Relaxed structures: Pnma CaMnO3(010) on I4/mmm Ba4As2O(001)

1 cell of CaMnO3(010) on 1 of Ba4As2O(001), with [100] along [010]; the film is strained by −2.1% and −2.7% in the plane and +2.1% along its normal. The learned potential PET-MAD placed the film on the substrate, for up to three pairs of terminations. DFT then relaxed up to 6 Å on each side of the interface, with the rest of the substrate held and the rest of the film rigid, and the same atoms of each slab alone.

The interface (6 As, 12 Ba, 12 Ca, 12 Mn and 39 O atoms), relaxed in r2SCAN+rVV10:
81
Lattice="5.1361 0 0 0 5.1361 0 0 0 60.48" pbc="T T F"
Ba 0.001 0.014 6.912
As 2.565 2.566 7.644
O 0.003 0.004 9.476
Ba 2.565 0.003 9.888
Ba 5.133 2.574 9.891
As 2.568 2.568 12.382
Ba 0 0 13.06
Ba 2.568 2.568 15.642
As 0 0 16.32
Ba 2.568 0 18.661
Ba 0 2.568 18.661
O 2.568 2.568 18.661
As 0 0 21.003
Ba 2.568 2.568 21.681
Ba 0 0 24.263
As 2.568 2.568 24.941
O 5.118 0.149 26.858
Ba 5.103 2.73 27.175
Ba 2.543 0.149 27.268
As 2.495 2.874 29.428
Ba 5.07 0.968 30.495
O 3.812 4.952 32.405
O 1.216 0.272 32.488
O 4.285 2.398 32.745
Mn 2.729 1.341 32.782
Mn 0.16 3.945 32.91
O 1.624 2.838 33.067
Ca 0.318 1.447 34.625
Ca 2.852 3.923 34.65
O 2.724 1.065 34.734
O 0.053 4.279 34.669
O 4.233 2.435 36.311
O 1.652 2.921 36.309
Mn 2.707 1.387 36.555
Mn 0.126 3.95 36.603
O 1.163 0.35 36.777
O 3.747 4.992 36.818
Ca 5.093 1.348 38.444
O 2.738 1.706 38.444
O 0.157 3.637 38.444
Ca 2.521 3.988 38.443
O 1.198 0.322 40.079
O 3.766 5.038 40.083
Mn 2.689 1.401 40.334
Mn 0.12 3.969 40.335
O 4.179 2.481 40.591
O 1.608 2.896 40.586
O 2.64 1.096 42.226
Ca 0.285 1.456 42.226
Ca 2.856 3.949 42.226
O 0.083 4.302 42.226
O 4.179 2.48 43.861
O 1.609 2.896 43.864
Mn 2.689 1.4 44.117
Mn 0.121 3.969 44.117
O 1.198 0.323 44.373
O 3.767 5.039 44.369
Ca 5.093 1.348 46.008
O 2.738 1.706 46.008
O 0.157 3.637 46.008
Ca 2.521 3.988 46.008
O 1.198 0.322 47.643
O 3.766 5.038 47.648
Mn 2.689 1.401 47.899
Mn 0.12 3.969 47.899
O 4.179 2.481 48.156
O 1.608 2.896 48.151
O 2.649 1.12 49.796
Ca 0.279 1.429 49.794
Ca 2.848 3.942 49.794
O 0.086 4.252 49.799
O 4.225 2.436 51.516
O 1.656 2.935 51.519
Mn 2.691 1.395 51.735
Mn 0.122 3.979 51.733
O 1.158 0.371 51.875
O 3.724 5.001 51.872
Ca 5.132 1.443 53.498
Ca 2.563 3.934 53.499
O 2.72 1.571 53.621
O 0.151 3.801 53.62

The strained slab of Pnma CaMnO3(010) alone (12 Ca, 12 Mn and 36 O atoms), relaxed in r2SCAN+rVV10:
60
Lattice="5.1361 0 0 0 5.1361 0 0 0 34.56" pbc="T T F"
O 3.773 0.037 6.818
O 1.205 0.475 6.816
Mn 2.743 1.471 7.161
Mn 0.175 4.177 7.161
O 4.148 2.652 7.256
O 1.58 2.996 7.256
Ca 0.298 1.614 8.819
Ca 2.866 4.034 8.821
O 2.667 1.196 8.942
O 0.102 4.452 8.941
O 4.234 2.577 10.554
O 1.665 3.07 10.558
Mn 2.702 1.543 10.819
Mn 0.132 4.105 10.821
O 3.749 0.015 11.053
O 1.183 0.496 11.056
Ca 5.096 1.502 12.677
O 2.741 1.859 12.677
O 0.16 3.79 12.677
Ca 2.524 4.142 12.676
O 3.769 0.056 14.316
O 1.201 0.476 14.312
Mn 2.692 1.554 14.568
Mn 0.124 4.123 14.568
O 4.182 2.635 14.824
O 1.611 3.05 14.819
O 2.643 1.249 16.459
Ca 0.288 1.61 16.459
Ca 2.859 4.102 16.459
O 0.086 4.455 16.459
O 4.182 2.634 18.094
O 1.612 3.05 18.098
Mn 2.692 1.554 18.35
Mn 0.124 4.123 18.35
O 3.77 0.057 18.602
O 1.201 0.476 18.606
Ca 5.096 1.502 20.241
O 2.741 1.859 20.241
O 0.16 3.79 20.241
Ca 2.524 4.142 20.241
O 3.769 0.056 21.881
O 1.201 0.476 21.877
Mn 2.692 1.554 22.132
Mn 0.124 4.123 22.132
O 4.182 2.635 22.389
O 1.611 3.05 22.384
O 2.653 1.274 24.029
Ca 0.282 1.583 24.028
Ca 2.851 4.096 24.027
O 0.089 4.406 24.032
O 4.228 2.59 25.749
O 1.659 3.089 25.752
Mn 2.694 1.548 25.968
Mn 0.126 4.133 25.966
O 3.728 0.019 26.105
O 1.161 0.525 26.108
Ca 5.135 1.596 27.731
Ca 2.567 4.088 27.732
O 2.723 1.724 27.854
O 0.154 3.955 27.853

The interface (6 As, 12 Ba, 12 Ca, 12 Mn and 39 O atoms), relaxed in r2SCAN+rVV10:
81
Lattice="5.1361 0 0 0 5.1361 0 0 0 60.48" pbc="T T F"
Ba 0.001 0.014 6.661
As 2.565 2.566 7.393
O 0.003 0.004 9.225
Ba 2.565 0.003 9.637
Ba 5.133 2.574 9.64
As 2.568 2.568 12.131
Ba 0 0 12.809
Ba 2.568 2.568 15.391
As 0 0 16.069
Ba 2.568 0 18.41
Ba 0 2.568 18.41
O 2.568 2.568 18.41
As 0 0 20.752
Ba 2.568 2.568 21.43
Ba 0 0 24.012
As 2.568 2.568 24.69
Ba 0.004 2.605 27.024
O 0.013 0.073 27.209
Ba 2.579 5.064 27.164
As 2.585 2.491 29.45
Ba 0.034 0.38 30.034
O 5.108 0.921 32.614
O 2.525 3.961 32.728
Ca 2.701 1.198 32.768
Ca 0.163 3.657 32.888
O 1.49 2.19 34.362
O 4.06 2.656 34.387
Mn 5.118 1.137 34.574
Mn 2.552 3.737 34.56
O 3.574 0.129 34.777
O 0.992 4.741 34.79
Ca 2.384 1.129 36.5
O 0.02 1.444 36.471
O 2.58 3.427 36.494
Ca 4.942 3.743 36.514
O 3.63 0.072 38.101
O 1.062 4.788 38.105
Mn 5.121 1.151 38.357
Mn 2.552 3.719 38.357
O 1.474 2.231 38.614
O 4.04 2.646 38.609
O 5.072 0.846 40.248
Ca 2.717 1.206 40.248
Ca 0.151 3.699 40.248
O 2.515 4.052 40.248
O 1.475 2.23 41.883
O 4.04 2.646 41.887
Mn 5.121 1.15 42.139
Mn 2.553 3.719 42.139
O 3.63 0.072 42.396
O 1.063 4.789 42.391
Ca 2.389 1.098 44.031
O 0.034 1.455 44.031
O 2.589 3.387 44.031
Ca 4.953 3.738 44.03
O 3.63 0.072 45.666
O 1.062 4.788 45.67
Mn 5.121 1.151 45.921
Mn 2.552 3.719 45.922
O 1.474 2.231 46.178
O 4.04 2.646 46.173
O 5.072 0.846 47.813
Ca 2.717 1.206 47.813
Ca 0.151 3.699 47.812
O 2.515 4.052 47.813
O 1.487 2.229 49.471
O 4.056 2.67 49.474
Mn 5.124 1.163 49.706
Mn 2.557 3.736 49.705
O 3.618 0.105 49.962
O 1.05 4.793 49.956
O 0.025 1.466 51.606
O 2.59 3.432 51.606
Ca 2.414 1.106 51.688
Ca 4.98 3.795 51.686
O 3.678 0.062 53.344
O 1.107 4.835 53.347
Mn 5.106 1.23 53.457
Mn 2.536 3.67 53.457
O 1.514 2.183 53.782
O 4.08 2.716 53.778

The strained slab of Pnma CaMnO3(010) alone (12 Ca, 12 Mn and 36 O atoms), relaxed in r2SCAN+rVV10:
60
Lattice="5.1361 0 0 0 5.1361 0 0 0 34.56" pbc="T T F"
O 5.093 1.002 6.732
O 2.527 3.89 6.732
Ca 2.68 1.121 6.901
Ca 0.111 3.769 6.901
O 1.527 2.181 8.475
O 4.095 2.711 8.477
Mn 5.116 1.171 8.619
Mn 2.548 3.721 8.62
O 3.568 0.14 8.811
O 1 4.752 8.809
O 2.578 3.45 10.548
Ca 2.386 1.135 10.566
O 0.014 1.441 10.55
Ca 4.952 3.758 10.566
O 3.628 0.085 12.174
O 1.06 4.8 12.178
Mn 5.119 1.163 12.429
Mn 2.55 3.731 12.43
O 1.473 2.243 12.686
O 4.038 2.659 12.681
O 5.07 0.858 14.32
Ca 2.715 1.218 14.321
Ca 0.15 3.711 14.32
O 2.513 4.064 14.321
O 1.473 2.242 15.956
O 4.039 2.659 15.959
Mn 5.119 1.163 16.212
Mn 2.551 3.732 16.212
O 3.628 0.085 16.468
O 1.061 4.801 16.463
Ca 2.387 1.11 18.103
O 0.032 1.468 18.103
O 2.587 3.399 18.103
Ca 4.951 3.75 18.102
O 3.628 0.085 19.738
O 1.06 4.8 19.742
Mn 5.119 1.163 19.994
Mn 2.55 3.731 19.994
O 4.038 2.659 20.246
O 1.473 2.243 20.25
O 5.07 0.858 21.885
Ca 2.715 1.218 21.885
Ca 0.15 3.711 21.885
O 2.513 4.064 21.885
O 1.485 2.241 23.544
O 4.054 2.682 23.547
Mn 5.122 1.176 23.778
Mn 2.555 3.748 23.777
O 3.616 0.118 24.034
O 1.048 4.806 24.029
O 0.024 1.479 25.678
O 2.588 3.445 25.679
Ca 2.412 1.118 25.76
Ca 4.979 3.808 25.759
O 3.676 0.074 27.416
O 1.105 4.848 27.419
Mn 5.104 1.243 27.53
Mn 2.534 3.683 27.529
O 1.512 2.196 27.854
O 4.078 2.728 27.851
